Relaxed structures from a DFT study of these cases:
- solid Zn(C4H11NO)(acac)2 (C4H11NO has SMILES CN(C)CCO); molecular crystal, 2 formula units per primitive cell
- gaseous Zn(C4H11NO)(acac)2 (C4H11NO has SMILES CN(C)CCO); 2 formula units per primitive cell

They can include metastable forms, forms that only their symmetry keeps from distorting, and reference structures, such as a clean host or a free molecule. Many lattices were held, and may come from another functional.

The crystal (ZnC14H25NO5), relaxed in rev-vdW-DF2 with the lattice free:
{"group": "P-1", "cell": {"a": 7.569, "b": 10.366, "c": 11.738, "alpha": 106.24, "beta": 103.49, "gamma": 97.41}, "sites": [["C", "2i", 0.0013, 0.7168, 0.0791], ["C", "2i", 0.0951, 0.2265, 0.1191], ["C", "2i", 0.1138, 0.3215, 0.0537], ["C", "2i", 0.1354, 0.1403, 0.3012], ["C", "2i", 0.1761, 0.8493, 0.4571], ["C", "2i", 0.1828, 0.2493, 0.2443], ["C", "2i", 0.186, 0.4974, 0.6986], ["C", "2i", 0.194, 0.4619, 0.5659], ["C", "2i", 0.2949, 0.7775, 0.3827], ["C", "2i", 0.3634, 0.5964, 0.9135], ["C", "2i", 0.3676, 0.0885, 0.779], ["C", "2i", 0.381, 0.726, 0.7749], ["C", "2i", 0.415, 0.8575, 0.3413], ["C", "2i", 0.4778, 0.1914, 0.7386], ["H", "2i", 0.0022, 0.8716, 0.9315], ["H", "2i", 0.0291, 0.8164, 0.4014], ["H", "2i", 0.0369, 0.1703, 0.355], ["H", "2i", 0.0653, 0.5453, 0.7092], ["H", "2i", 0.0663, 0.3866, 0.5059], ["H", "2i", 0.0714, 0.0393, 0.2313], ["H", "2i", 0.075, 0.6342, 0.091], ["H", "2i", 0.0929, 0.2755, 0.8613], ["H", "2i", 0.1026, 0.8144, 0.1101], ["H", "2i", 0.1673, 0.4025, 0.7231], ["H", "2i", 0.1861, 0.8172, 0.5398], ["H", "2i", 0.2018, 0.552, 0.5332], ["H", "2i", 0.2161, 0.9619, 0.4856], ["H", "2i", 0.218, 0.0855, 0.7444], ["H", "2i", 0.2516, 0.6466, 0.9395], ["H", "2i", 0.2607, 0.1329, 0.3669], ["H", "2i", 0.2624, 0.7716, 0.7951], ["H", "2i", 0.3433, 0.4935, 0.9223], ["H", "2i", 0.3593, 0.3848, 0.4695], ["H", "2i", 0.3875, 0.7231, 0.6816], ["H", "2i", 0.3928, 0.9845, 0.7452], ["H", "2i", 0.4029, 0.1222, 0.8808], ["H", "2i", 0.4198, 0.9677, 0.3701], ["H", "2i", 0.4893, 0.2086, 0.1581], ["H", "2i", 0.498, 0.6563, 0.9775], ["N", "2i", 0.3618, 0.587, 0.7855], ["O", "2i", 0.2219, 0.4396, 0.0984], ["O", "2i", 0.2719, 0.6475, 0.3612], ["O", "2i", 0.3011, 0.3589, 0.3178], ["O", "2i", 0.3539, 0.4033, 0.5573], ["O", "2i", 0.4649, 0.3162, 0.7822], ["Zn", "2i", 0.4195, 0.5231, 0.2675]]}

A free molecule (14 C, 25 H, 1 N, 5 O and 1 Zn atoms), relaxed in rev-vdW-DF2:
46
pbc="F F F"
H -2.614 -3.334 0.301
H -0.404 2.963 -3.364
H -0.968 1.303 1.637
H -3.113 -1.261 3.048
H -3.963 -2.323 1.877
H -3.945 -0.546 1.657
H -0.66 -3.755 -2.411
H -1.471 -4.714 -1.131
H 0.312 -4.51 -1.141
H -3.306 1.097 -2.976
H -2.701 2.723 -3.439
H -3.371 2.423 -1.805
H 2.735 3.268 -2.063
H 1.843 3.4 -3.611
H 2.9 1.989 -3.278
H 0.353 1.209 3.329
H 1.004 2.803 2.882
H 1.328 -2.129 1.885
H 0.571 -0.888 2.902
H 2.329 -1.245 3.091
H 3.248 0.144 -0.174
H 2.817 -1.56 0.131
H 3.871 -0.69 1.302
H 2.379 1.83 1.095
H 2.797 1.148 2.701
O -1.269 -0.485 1.351
O 0.24 -1.93 -0.683
O -1.444 0.684 -1.174
O 1.413 1.092 -1.294
C -1.852 -2.555 0.318
C -0.264 2.208 -2.59
C -2.079 -1.466 1.179
C -0.737 -2.745 -0.527
C -1.422 1.584 -2.08
C 1.055 1.943 -2.188
O -0.256 1.966 1.476
C -3.354 -1.416 1.986
C -0.651 -4.015 -1.341
C -2.773 1.992 -2.623
C 2.188 2.704 -2.836
C 0.746 1.805 2.487
C 1.491 -1.157 2.37
C 3.014 -0.589 0.606
C 2.015 1.186 1.911
N 1.803 -0.158 1.334
Zn 0.165 0.009 -0.128

A free molecule (14 C, 25 H, 1 N, 5 O and 1 Zn atoms), relaxed in rev-vdW-DF2:
46
pbc="F F F"
H -0.596 3.427 -2.396
H 3.329 -0.077 3.051
H -1.831 0.307 1.459
H -2.234 3.688 0.547
H -3.455 2.933 -0.492
H -2.38 4.204 -1.162
H 2.385 2.05 -3.159
H 1.035 2.939 -3.934
H 1.293 1.193 -4.255
H 2.518 3.162 2.141
H 3.1 2.172 3.52
H 1.389 2.697 3.422
H 2.434 -3.314 2.409
H 3.86 -2.305 2.81
H 3.612 -2.925 1.145
H -3.315 -1.111 0.836
H -2.838 -2.165 2.185
H -2.729 -2.183 -2.084
H -1.642 -0.819 -2.523
H -2.797 -0.618 -1.192
H 0.58 -3.094 -0.796
H 0.28 -2.188 -2.303
H -0.764 -3.595 -1.893
H -0.856 -2.957 0.971
H -2.368 -3.324 0.078
O -1.53 1.182 -0.135
O 0.744 0.437 -1.806
O 0.923 1.292 1.205
O 1.414 -1.52 0.741
C -0.526 2.474 -1.872
C 2.544 -0.09 2.295
C -1.446 2.258 -0.83
C 0.477 1.582 -2.312
C 1.866 1.124 2.05
C 2.294 -1.313 1.654
O -1.582 -0.556 1.867
C -2.434 3.345 -0.482
C 1.337 1.982 -3.489
C 2.258 2.353 2.84
C 3.11 -2.526 2.04
C -2.449 -1.569 1.343
C -2.134 -1.336 -1.688
C -0.198 -2.737 -1.48
C -1.691 -2.507 0.41
N -1.101 -1.819 -0.756
Zn 0.111 -0.151 0.025
